Relaxed structures from a DFT study of interstitial H in amorphous In-Ga-Zn oxide (In:Ga:Zn = 1:1:2)

They can include metastable forms and reference structures, such as a clean host or a free molecule. Learned potentials proposed many of the starting structures, and made any amorphous part.

A periodic cell (Ga18HIn18O90Zn36, net moment 1 μB), relaxed in r2SCAN:
163
Lattice="12.7258 0 0 0 12.7258 0 0 0 12.7258" pbc="T T T"
In 6.584 5.976 0.022
Zn 6.263 10.162 0.02
Zn 10.799 7.284 0.13
O 7.231 11.783 0.061
In 3.531 2.199 0.167
O 4.373 4.093 0.202
Ga 0.676 8.855 0.254
O 12.511 1.063 0.41
O 9.942 2.448 0.432
O 10.006 12.227 0.385
Zn 0.76 5.577 0.58
O 7.621 7.775 0.564
O 12.369 10.353 0.747
O 2.326 8.461 0.842
Ga 8.332 3.137 1.023
O 12.581 7.341 0.973
O 7.051 1.798 1.137
In 1.026 12.147 1.107
O 12.278 4.295 1.345
O 2.306 1.146 1.467
Zn 3.595 9.723 1.52
Zn 8.508 11.597 1.548
O 2.549 5.522 1.583
O 9.513 9.746 1.633
Zn 10.792 0.897 1.668
Zn 0.43 2.513 1.78
O 5.623 9.702 1.855
O 5.639 5.867 1.967
Ga 8.795 8.077 2.003
Ga 4.209 4.683 2.082
O 10.25 6.887 2.106
Zn 10.696 4.937 2.376
Zn 2.373 7.26 2.417
O 2.458 11.023 2.447
O 8.921 4.061 2.52
O 5.046 12.596 2.504
O 4.469 2.834 2.555
In 11.191 10.638 2.579
Zn 6.024 1.524 2.797
Zn 12.045 7.457 2.88
In 5.738 7.739 2.874
Zn 3.187 0.053 2.954
O 11.677 1.946 3.022
O 0.005 12.059 2.969
O 10.005 12.276 3.087
O 3.753 8.281 3.232
Ga 5.805 11.046 3.154
O 7.527 11.572 3.265
O 1.491 2.847 3.487
O 7.729 7.897 3.46
O 11.992 9.139 3.765
O 1.015 6.842 3.891
H 4.069 1.061 3.998
Ga 3.298 2.866 4.013
O 3.473 4.78 4.01
Ga 8.038 3.745 4.076
Zn 0.233 0.982 4.226
O 7.194 2.089 4.194
In 1.08 4.761 4.163
O 11.598 4.813 4.178
In 1.12 10.711 4.223
Ga 8.921 11.713 4.434
Zn 10.965 2.915 4.498
O 2.004 12.72 4.627
O 5.204 10.447 4.741
O 7.039 5.009 4.875
O 5.57 7.384 5.071
In 3.992 8.814 5.311
O 9.258 3.111 5.379
Zn 4.399 5.839 5.358
In 7.68 6.955 5.355
O 1.944 9.255 5.434
O 9.402 10.236 5.414
Zn 10.996 5.81 5.695
Ga 1.336 7.491 5.707
O 12.359 10.913 5.712
O 3.236 2.357 5.781
O 9.751 7.245 5.808
In 11.201 9.137 5.834
Ga 8.035 1.734 5.902
O 12.054 1.88 5.855
O 8.832 0.076 5.958
Ga 2.945 0.549 6.12
O 1.274 4.605 6.213
O 2.988 7.034 6.423
O 12.367 7.349 6.413
Zn 5.667 11.138 6.478
O 4.66 0.019 6.58
Zn 6.464 4.068 6.57
Zn 10.673 1.076 6.886
O 6.63 2.181 6.981
Zn 0.003 3.342 7.029
O 4.801 4.879 6.964
In 2.975 3.841 7.329
O 11.087 4.562 7.336
O 4.441 9.686 7.258
Zn 0.222 11.651 7.349
O 7.477 7.465 7.419
In 9.144 10.997 7.382
O 1.921 12.67 7.503
O 7.984 4.833 7.576
O 7.076 10.477 7.65
Zn 9.339 7.662 7.766
Zn 6.123 8.747 7.845
Ga 5.39 1.129 7.865
O 9.238 1.997 7.87
O 11.105 12.223 7.866
Ga 9.463 3.849 8.027
O 10.358 9.338 7.956
Zn 11.966 6.242 8.135
Zn 3.458 6.731 8.375
In 2.878 10.281 8.419
O 4.031 2.169 8.504
O 1.275 2.896 8.453
O 0.862 10.302 8.625
In 6.73 5.885 8.913
O 5.278 7.375 8.984
O 6.341 0.2 9.105
O 0.775 6.097 9.11
Zn 8.088 1.06 9.171
O 3.214 4.945 9.192
O 10.459 6.956 9.221
In 2.312 1.121 9.287
O 8.852 11.894 9.333
O 2.94 8.434 9.624
Zn 6.965 11.137 9.582
Ga 10.664 12.256 9.644
O 3.386 11.866 9.76
O 9.362 4.083 9.882
Zn 10.994 8.909 9.878
Zn 4.367 3.543 10.022
O 6.121 4.201 9.993
In 1.344 4.307 10.125
O 0.626 0.317 10.24
Zn 1.363 7.414 10.352
Ga 9.613 5.816 10.46
O 10.738 1.09 10.559
O 7.902 6.578 10.608
O 11.318 10.827 10.567
In 0.712 10.92 10.593
In 4.736 8.485 10.744
O 6.713 9.56 10.746
Zn 7.686 3.476 10.787
O 2.815 2.599 10.93
O 7.734 1.516 11.149
O 12.587 3.277 11.226
O 0.34 8.838 11.155
Ga 12.412 1.469 11.308
Zn 8.145 8.374 11.42
O 1.671 5.837 11.63
Ga 3.74 11.752 11.556
O 10.051 8.677 11.664
Zn 9.429 0.936 11.955
O 10.599 5.635 11.96
O 4.902 6.891 12.008
O 4.41 10.127 12.11
O 4.714 0.546 12.157
O 2.005 11.43 12.158
Ga 6.562 0.709 12.413
Zn 11.159 3.855 12.4
Zn 3.42 5.747 12.363
Zn 10.554 10.464 12.414
O 7.769 4.355 12.533

A periodic cell (Ga18HIn18O90Zn36, net moment 1 μB), relaxed in HSE06:
163
Lattice="12.7258 0 0 0 12.7258 0 0 0 12.7258" pbc="T T T"
Zn 6.224 10.195 0.018
In 3.491 2.174 0.102
In 6.592 5.985 0.073
Zn 10.803 7.282 0.117
O 7.209 11.799 0.088
O 4.345 4.032 0.251
Ga 0.691 8.867 0.259
O 12.506 1.057 0.402
O 9.928 2.455 0.431
O 9.999 12.222 0.377
Zn 0.769 5.59 0.579
O 7.633 7.762 0.573
O 12.37 10.354 0.751
O 2.325 8.458 0.862
Ga 8.325 3.139 1.031
O 12.583 7.354 0.961
O 7.028 1.819 1.148
In 1.011 12.149 1.1
O 12.271 4.305 1.33
O 2.288 1.173 1.439
O 2.557 5.521 1.573
Zn 3.578 9.705 1.582
O 9.518 9.74 1.642
Zn 8.514 11.583 1.55
Zn 10.794 0.893 1.664
Zn 0.412 2.529 1.783
O 5.606 9.711 1.864
O 5.606 5.868 1.975
Ga 8.796 8.08 2.012
Ga 4.193 4.654 2.099
O 10.248 6.894 2.092
Zn 10.688 4.946 2.368
Zn 2.379 7.244 2.427
O 2.422 11.023 2.435
O 8.917 4.061 2.525
In 11.193 10.64 2.573
O 5.047 12.614 2.579
O 4.452 2.835 2.675
Zn 6.013 1.574 2.825
Zn 3.148 0.088 2.895
Zn 12.038 7.481 2.863
In 5.732 7.734 2.889
O 11.673 1.95 3.021
O 12.72 12.066 2.957
O 10.004 12.265 3.078
O 3.761 8.271 3.24
Ga 5.816 11.041 3.171
O 7.536 11.549 3.274
O 1.474 2.884 3.499
O 7.716 7.881 3.454
O 11.96 9.148 3.764
O 0.999 6.848 3.887
O 3.424 4.84 4.012
H 4.464 0.672 4.097
Ga 3.261 2.947 4.064
Ga 8.053 3.751 4.09
Zn 0.235 1.005 4.231
O 7.231 2.095 4.198
In 1.042 4.783 4.182
O 11.582 4.824 4.175
In 1.128 10.758 4.217
Ga 8.926 11.724 4.433
Zn 10.966 2.92 4.502
O 2.011 0.038 4.595
O 5.227 10.423 4.75
O 7.054 5.012 4.884
O 5.566 7.39 5.074
In 3.991 8.822 5.308
O 9.263 3.12 5.393
Zn 4.366 5.868 5.368
In 7.672 6.952 5.351
O 1.956 9.272 5.373
O 9.419 10.261 5.421
Zn 10.975 5.81 5.698
Ga 1.327 7.533 5.681
O 12.388 10.899 5.715
O 3.272 2.35 5.771
O 9.74 7.251 5.786
In 11.204 9.157 5.824
Ga 8.038 1.744 5.911
O 12.035 1.887 5.86
O 8.833 0.086 5.954
Ga 2.959 0.55 6.093
O 1.27 4.583 6.209
O 2.966 7.069 6.419
O 12.367 7.372 6.402
Zn 5.661 11.126 6.487
Zn 6.439 4.072 6.575
O 4.642 12.716 6.62
Zn 10.656 1.069 6.884
O 4.76 4.863 6.938
O 6.615 2.173 6.964
Zn 12.716 3.339 7.035
In 2.956 3.82 7.321
O 11.073 4.575 7.337
O 4.44 9.665 7.261
Zn 0.246 11.662 7.345
O 7.482 7.453 7.404
In 9.142 11.001 7.376
O 1.887 0.029 7.466
O 7.963 4.823 7.586
Zn 9.344 7.666 7.736
O 7.085 10.468 7.651
Zn 6.133 8.731 7.831
Ga 5.389 1.123 7.866
O 9.228 2.003 7.873
O 10.348 9.349 7.938
O 11.113 12.221 7.859
Ga 9.451 3.852 8.023
Zn 11.976 6.258 8.122
Zn 3.487 6.713 8.36
O 4.024 2.158 8.493
O 1.266 2.907 8.457
In 2.916 10.227 8.47
O 0.914 10.321 8.623
In 6.76 5.889 8.935
O 5.303 7.363 8.988
O 6.343 0.197 9.101
Zn 8.086 1.053 9.184
O 3.193 4.937 9.166
O 0.74 6.09 9.151
O 10.459 6.968 9.202
In 2.293 1.123 9.255
O 8.863 11.891 9.32
O 2.975 8.399 9.636
Zn 6.977 11.13 9.573
Ga 10.673 12.25 9.631
O 3.372 11.857 9.749
O 9.352 4.095 9.873
Zn 10.96 8.921 9.859
Zn 4.366 3.547 9.968
O 6.122 4.203 9.977
In 1.337 4.306 10.119
O 0.632 0.317 10.238
Ga 9.631 5.824 10.441
Zn 1.38 7.4 10.374
O 11.334 10.824 10.548
O 10.741 1.073 10.559
O 7.928 6.585 10.595
In 0.72 10.925 10.583
Zn 7.678 3.495 10.803
In 4.764 8.451 10.755
O 6.716 9.556 10.758
O 2.811 2.591 10.896
O 7.723 1.524 11.163
O 12.592 3.264 11.217
O 0.392 8.858 11.164
Ga 12.412 1.461 11.302
Zn 8.146 8.367 11.431
Ga 3.728 11.741 11.541
O 1.695 5.81 11.629
O 10.055 8.687 11.656
O 10.598 5.637 11.945
Zn 9.431 0.944 11.954
O 4.926 6.847 11.991
O 4.401 10.115 12.066
O 4.705 0.529 12.164
O 1.995 11.452 12.152
Ga 6.553 0.723 12.43
Zn 11.164 3.856 12.385
Zn 3.439 5.713 12.382
Zn 10.575 10.47 12.405
O 7.744 4.361 12.555

A periodic cell (Ga18HIn18O90Zn36, charge -1), relaxed in r2SCAN:
163
Lattice="12.7258 0 0 0 12.7258 0 0 0 12.7258" pbc="T T T"
In 6.509 5.917 0.018
Zn 6.252 10.188 0.02
O 7.259 11.784 0.025
O 4.447 4.223 0.091
Zn 10.803 7.275 0.135
In 3.599 2.277 0.224
Ga 0.68 8.845 0.26
O 12.497 1.037 0.41
O 9.949 2.44 0.434
O 10.007 12.212 0.393
Zn 0.757 5.565 0.59
O 7.629 7.702 0.565
O 12.37 10.339 0.744
O 2.333 8.454 0.841
Ga 8.338 3.134 1.014
O 12.586 7.333 0.985
O 7.061 1.799 1.132
In 1.044 12.144 1.125
O 12.287 4.269 1.34
O 2.291 1.165 1.435
Zn 3.594 9.729 1.529
Zn 8.507 11.576 1.545
O 2.55 5.515 1.591
O 9.519 9.715 1.623
Zn 10.81 0.872 1.679
Zn 0.464 2.485 1.775
O 5.631 9.677 1.838
O 5.648 5.865 1.995
Ga 8.8 8.04 1.991
Ga 4.21 4.697 2.067
O 10.261 6.854 2.109
O 4.42 2.849 2.341
Zn 10.716 4.906 2.385
Zn 2.37 7.26 2.423
O 5.064 12.555 2.385
O 8.925 4.05 2.518
O 2.459 11.02 2.461
In 11.198 10.611 2.58
Zn 5.945 1.506 2.75
Zn 3.221 0.095 2.936
Zn 12.052 7.423 2.896
In 5.753 7.748 2.865
O 11.692 1.931 3.027
O 12.721 12.04 2.966
Ga 5.789 11.061 3.118
O 10.006 12.249 3.092
O 3.76 8.27 3.228
O 7.535 11.515 3.257
O 1.511 2.818 3.488
O 7.745 7.886 3.46
O 11.97 9.104 3.773
O 1.031 6.8 3.895
Ga 3.347 2.73 3.998
O 3.54 4.679 4.019
H 4.027 1.221 4.059
Ga 8.018 3.73 4.055
Zn 0.272 0.998 4.233
O 7.116 2.099 4.157
In 1.14 4.715 4.192
O 11.62 4.789 4.182
In 1.136 10.729 4.241
Ga 8.916 11.677 4.429
Zn 10.966 2.899 4.501
O 5.202 10.45 4.718
O 1.963 12.7 4.672
O 7.048 4.999 4.883
O 5.574 7.376 5.064
O 9.23 3.048 5.343
Zn 4.43 5.804 5.345
In 3.993 8.81 5.303
In 7.686 6.95 5.351
O 1.939 9.225 5.415
O 9.399 10.215 5.426
Zn 11.021 5.8 5.688
Ga 1.345 7.455 5.71
O 12.358 10.885 5.726
Ga 7.975 1.696 5.833
O 9.757 7.223 5.815
In 11.203 9.121 5.84
O 8.794 0.057 5.943
O 12.055 1.893 5.874
O 3.06 2.412 5.865
Ga 2.916 0.588 6.127
O 1.25 4.69 6.253
O 3.01 7.023 6.415
O 12.371 7.341 6.416
Zn 5.641 11.162 6.455
O 4.639 0.046 6.594
Zn 6.482 4.06 6.583
Zn 10.661 1.097 6.895
O 6.632 2.169 6.976
Zn 0.027 3.349 7.033
O 4.835 4.901 6.992
O 4.425 9.708 7.247
O 11.085 4.553 7.335
In 2.979 3.879 7.361
O 7.471 7.475 7.407
In 9.132 10.992 7.381
Zn 0.217 11.653 7.352
O 1.951 12.624 7.539
O 7.999 4.837 7.581
O 7.056 10.495 7.639
Zn 9.336 7.644 7.768
Zn 6.116 8.765 7.831
Ga 5.38 1.139 7.886
O 9.254 1.997 7.9
O 11.096 12.227 7.858
Ga 9.469 3.842 8.041
O 10.341 9.332 7.963
Zn 11.975 6.225 8.129
Zn 3.465 6.764 8.374
In 2.872 10.368 8.399
O 1.277 2.913 8.482
O 4.052 2.194 8.559
O 0.853 10.302 8.636
In 6.718 5.896 8.896
O 5.281 7.403 8.985
O 6.347 0.205 9.109
O 0.775 6.098 9.12
Zn 8.092 1.062 9.174
O 3.223 4.98 9.217
O 10.47 6.948 9.214
In 2.326 1.143 9.309
O 8.85 11.888 9.33
O 2.937 8.476 9.608
Zn 6.962 11.142 9.586
Ga 10.661 12.251 9.639
O 3.409 11.906 9.777
O 9.375 4.08 9.893
Zn 10.976 8.904 9.878
O 6.13 4.225 10.004
Zn 4.368 3.577 10.084
O 0.633 0.32 10.239
In 1.351 4.315 10.154
Zn 1.366 7.437 10.331
Ga 9.615 5.819 10.459
O 10.74 1.077 10.567
O 7.911 6.586 10.569
O 11.312 10.821 10.566
In 0.707 10.919 10.603
In 4.729 8.534 10.732
Zn 7.692 3.479 10.786
O 6.716 9.568 10.752
O 2.812 2.634 10.979
O 7.744 1.521 11.15
O 12.583 3.27 11.228
O 0.34 8.838 11.163
Ga 12.415 1.461 11.317
Zn 8.123 8.347 11.445
O 1.651 5.868 11.639
Ga 3.737 11.8 11.579
O 10.043 8.663 11.664
O 10.617 5.634 11.949
Zn 9.432 0.924 11.964
O 4.896 6.98 12.038
O 4.722 0.597 12.144
O 4.407 10.169 12.11
O 2.002 11.435 12.16
Zn 3.406 5.828 12.348
Ga 6.566 0.71 12.416
Zn 11.156 3.848 12.4
Zn 10.553 10.448 12.418
O 7.789 4.365 12.529

A periodic cell (Ga18HIn18O90Zn36, charge -1), relaxed in HSE06:
163
Lattice="12.7258 0 0 0 12.7258 0 0 0 12.7258" pbc="T T T"
Zn 6.22 10.211 0.022
O 7.247 11.788 0.041
O 4.42 4.181 0.118
In 6.53 5.944 0.066
Zn 10.811 7.278 0.127
In 3.585 2.26 0.202
Ga 0.694 8.861 0.266
O 12.502 1.035 0.415
O 9.938 2.451 0.427
O 10.003 12.212 0.384
Zn 0.767 5.58 0.595
O 7.65 7.702 0.569
O 12.375 10.345 0.75
O 2.33 8.468 0.875
Ga 8.332 3.135 1.016
O 12.591 7.349 0.978
O 7.058 1.803 1.129
In 1.051 12.154 1.133
O 12.277 4.282 1.326
O 2.297 1.171 1.426
Zn 8.517 11.559 1.542
O 2.557 5.526 1.582
Zn 3.584 9.72 1.597
O 9.531 9.709 1.633
Zn 10.813 0.864 1.674
Zn 0.437 2.502 1.781
O 5.621 9.674 1.849
O 5.622 5.88 1.997
Ga 8.806 8.044 2.003
Ga 4.198 4.686 2.067
O 10.262 6.859 2.101
O 4.417 2.853 2.373
Zn 10.708 4.911 2.385
Zn 2.374 7.252 2.436
O 5.076 12.549 2.416
O 8.915 4.048 2.52
O 2.451 11.038 2.475
In 11.208 10.608 2.574
Zn 5.932 1.518 2.747
Zn 3.227 0.109 2.931
Zn 12.051 7.437 2.887
In 5.749 7.748 2.886
O 11.682 1.927 3.029
O 12.722 12.034 2.963
Ga 5.801 11.056 3.13
O 10.012 12.231 3.086
O 3.768 8.262 3.24
O 7.547 11.489 3.262
O 1.497 2.838 3.485
O 7.738 7.867 3.457
O 11.944 9.106 3.775
O 1.023 6.791 3.896
Ga 3.328 2.742 3.996
O 3.512 4.691 4.012
H 4.009 1.225 4.078
O 7.115 2.103 4.15
Ga 8.015 3.729 4.059
Zn 0.265 1.009 4.239
In 1.131 4.717 4.215
O 11.615 4.789 4.181
In 1.14 10.757 4.25
Ga 8.925 11.676 4.426
Zn 10.966 2.903 4.507
O 5.216 10.429 4.723
O 1.95 12.711 4.682
O 7.06 4.998 4.893
O 5.573 7.377 5.068
O 9.22 3.035 5.337
Zn 4.409 5.811 5.34
In 7.684 6.941 5.347
In 3.992 8.81 5.305
O 1.948 9.227 5.366
O 9.418 10.233 5.433
Zn 11.015 5.795 5.692
Ga 1.34 7.479 5.69
O 12.386 10.862 5.742
Ga 7.959 1.692 5.814
O 9.753 7.221 5.794
In 11.207 9.131 5.836
O 8.787 0.062 5.932
O 12.037 1.898 5.88
O 3.055 2.423 5.857
Ga 2.906 0.605 6.13
O 1.239 4.681 6.26
O 2.998 7.042 6.405
O 12.374 7.356 6.41
Zn 5.622 11.16 6.459
O 4.625 0.046 6.592
Zn 6.464 4.066 6.599
Zn 10.638 1.093 6.894
O 6.625 2.162 6.96
Zn 0.015 3.343 7.045
O 4.797 4.887 6.971
O 4.421 9.696 7.25
O 11.071 4.559 7.337
In 2.959 3.869 7.356
O 7.48 7.463 7.39
In 9.13 10.992 7.374
Zn 0.236 11.656 7.361
O 1.918 12.698 7.537
O 7.987 4.83 7.594
O 7.06 10.49 7.63
Zn 9.346 7.641 7.74
Zn 6.129 8.752 7.808
Ga 5.376 1.136 7.874
O 9.253 2.003 7.915
O 10.331 9.339 7.947
O 11.099 12.226 7.851
Ga 9.46 3.842 8.048
Zn 11.988 6.231 8.119
Zn 3.506 6.739 8.354
O 4.044 2.18 8.546
O 1.272 2.922 8.491
In 2.903 10.309 8.454
O 0.896 10.315 8.647
In 6.752 5.902 8.919
O 5.31 7.394 8.981
O 6.344 0.198 9.091
Zn 8.086 1.054 9.176
O 3.208 4.97 9.198
O 0.745 6.087 9.161
O 10.474 6.958 9.198
In 2.314 1.15 9.301
O 8.859 11.883 9.315
O 2.973 8.441 9.617
Zn 6.972 11.134 9.569
Ga 10.668 12.247 9.627
O 3.392 11.889 9.775
O 9.366 4.095 9.893
Zn 10.951 8.917 9.859
Zn 4.368 3.573 10.043
O 6.133 4.219 9.973
In 1.35 4.313 10.154
O 0.648 0.321 10.257
Zn 1.383 7.425 10.349
Ga 9.635 5.83 10.443
O 11.33 10.821 10.547
O 10.752 1.058 10.57
O 7.938 6.597 10.559
In 0.718 10.928 10.605
In 4.761 8.508 10.735
Zn 7.683 3.496 10.8
O 6.722 9.563 10.752
O 2.819 2.622 10.965
O 7.734 1.524 11.151
O 12.59 3.259 11.224
O 0.393 8.859 11.175
Ga 12.42 1.454 11.322
Zn 8.134 8.349 11.447
O 1.671 5.848 11.641
Ga 3.729 11.79 11.572
O 10.054 8.676 11.657
O 10.612 5.64 11.941
Zn 9.435 0.936 11.96
O 4.924 6.942 12.013
O 4.72 0.582 12.149
O 4.407 10.158 12.067
O 1.999 11.446 12.168
Ga 6.565 0.712 12.421
Zn 11.163 3.854 12.385
Zn 3.425 5.803 12.354
Zn 10.581 10.46 12.408
O 7.754 4.368 12.548

A periodic cell (Ga18HIn18O90Zn36, charge +1), relaxed in r2SCAN:
163
Lattice="12.7258 0 0 0 12.7258 0 0 0 12.7258" pbc="T T T"
In 3.496 2.213 0.139
In 6.601 6.054 0.101
Zn 10.779 7.331 0.148
Zn 6.245 10.133 0.064
O 7.188 11.764 0.082
O 4.226 4.156 0.228
Ga 0.681 8.836 0.238
O 12.428 1.022 0.351
O 9.903 2.484 0.448
O 9.962 12.239 0.371
Zn 0.765 5.6 0.524
O 7.584 7.88 0.57
O 12.354 10.328 0.745
O 2.317 8.388 0.864
Ga 8.268 3.135 1.032
O 12.566 7.336 0.968
In 0.943 12.11 1.044
O 6.999 1.788 1.146
O 2.182 1.165 1.355
O 12.317 4.329 1.456
Zn 3.544 9.72 1.474
Zn 8.477 11.593 1.555
Zn 10.736 0.881 1.673
Zn 0.414 2.414 1.68
O 9.513 9.77 1.654
O 2.257 5.372 1.874
O 5.52 9.725 1.887
O 5.512 5.949 1.966
Ga 8.762 8.128 2.022
Ga 4.11 4.697 2.067
O 10.216 6.929 2.109
Zn 10.568 4.978 2.35
O 2.379 11.002 2.371
O 4.31 2.722 2.484
O 8.804 4.098 2.527
Zn 2.324 7.244 2.492
In 11.187 10.645 2.605
Zn 3.11 0.113 2.777
Zn 5.94 1.533 2.79
O 4.959 12.63 2.813
Zn 12.029 7.483 2.878
In 5.652 7.816 2.94
O 11.654 1.968 2.966
O 12.701 12.112 2.958
O 9.969 12.276 3.079
Ga 5.743 11.046 3.236
O 7.496 11.515 3.274
O 3.639 8.276 3.368
O 1.457 2.783 3.494
O 7.68 7.886 3.451
In 0.847 4.732 3.587
O 12.052 9.158 3.751
Ga 3.247 2.94 4.008
O 3.668 4.761 3.971
O 0.931 6.794 3.962
Ga 7.96 3.763 4.103
O 11.462 4.793 4.14
Zn 0.283 1.089 4.187
O 7.079 2.131 4.2
In 1.177 10.828 4.17
Zn 10.882 2.877 4.444
Ga 8.899 11.669 4.425
O 2.082 0.111 4.507
O 5.288 10.235 4.777
O 6.997 5.024 4.976
Zn 4.923 5.551 5.141
O 5.596 7.354 5.106
O 9.197 3.07 5.356
In 7.704 7.013 5.37
In 3.961 8.67 5.447
O 9.496 10.228 5.397
O 3.351 2.332 5.714
Zn 10.94 5.754 5.711
Ga 7.975 1.679 5.827
O 12.041 1.919 5.81
O 9.758 7.254 5.804
In 11.263 9.049 5.819
O 2.305 9.974 5.775
O 12.506 10.75 5.756
O 8.827 0.062 5.931
O 1.301 4.693 5.949
Ga 1.254 6.575 5.893
Ga 2.992 0.526 6.053
H 1.533 9.583 6.216
O 12.325 7.183 6.464
Zn 5.705 11.046 6.455
O 2.817 7.209 6.57
O 4.663 12.648 6.587
Zn 6.508 3.987 6.802
Zn 10.669 1.111 6.868
Zn 0.021 3.398 6.913
O 4.824 4.866 6.929
O 6.668 2.087 7.036
In 3.037 3.822 7.259
Zn 0.252 11.704 7.332
O 1.882 0.069 7.422
O 11.093 4.53 7.358
O 4.564 9.61 7.352
In 9.216 10.982 7.365
O 7.529 7.437 7.46
O 8.041 4.813 7.649
O 7.16 10.473 7.637
Zn 9.381 7.668 7.788
O 11.132 12.235 7.824
Ga 5.388 1.03 7.873
O 9.289 1.98 7.93
Zn 6.224 8.742 7.921
O 10.432 9.312 7.955
Ga 9.502 3.807 8.116
Zn 11.883 6.209 8.227
O 1.308 2.979 8.325
O 4.046 2.142 8.448
Zn 3.518 6.736 8.373
In 2.953 10.273 8.386
O 0.933 10.326 8.573
In 6.792 5.9 8.978
O 5.315 7.346 9.008
O 0.78 6.075 9.069
O 6.329 0.169 9.161
Zn 8.078 1.045 9.163
In 2.306 1.135 9.222
O 3.24 4.942 9.169
O 10.432 6.951 9.298
O 8.886 11.894 9.312
O 2.961 8.442 9.635
Zn 7.011 11.122 9.569
Ga 10.688 12.282 9.613
O 3.373 11.891 9.729
Zn 4.391 3.501 9.942
O 6.146 4.14 9.909
Zn 11.027 8.927 9.899
O 9.388 4.07 9.967
In 1.356 4.296 10.08
O 0.627 0.345 10.186
Zn 1.371 7.428 10.285
O 10.733 1.119 10.531
Ga 9.611 5.804 10.545
In 0.743 10.922 10.534
O 11.351 10.859 10.552
O 7.909 6.575 10.692
In 4.76 8.514 10.725
O 6.723 9.559 10.727
Zn 7.671 3.467 10.817
O 2.825 2.611 10.872
O 0.344 8.83 11.132
O 7.723 1.51 11.161
Ga 12.405 1.479 11.266
O 12.62 3.295 11.265
Zn 8.158 8.413 11.415
Ga 3.733 11.761 11.527
O 1.695 5.839 11.6
O 10.057 8.712 11.671
Zn 9.437 0.964 11.941
O 4.942 6.887 11.947
O 10.589 5.63 12.054
Zn 3.5 5.705 12.058
O 4.405 10.139 12.098
O 1.995 11.415 12.124
O 4.685 0.548 12.19
Ga 6.548 0.693 12.41
Zn 11.167 3.844 12.443
Zn 10.56 10.505 12.402
O 7.666 4.356 12.56
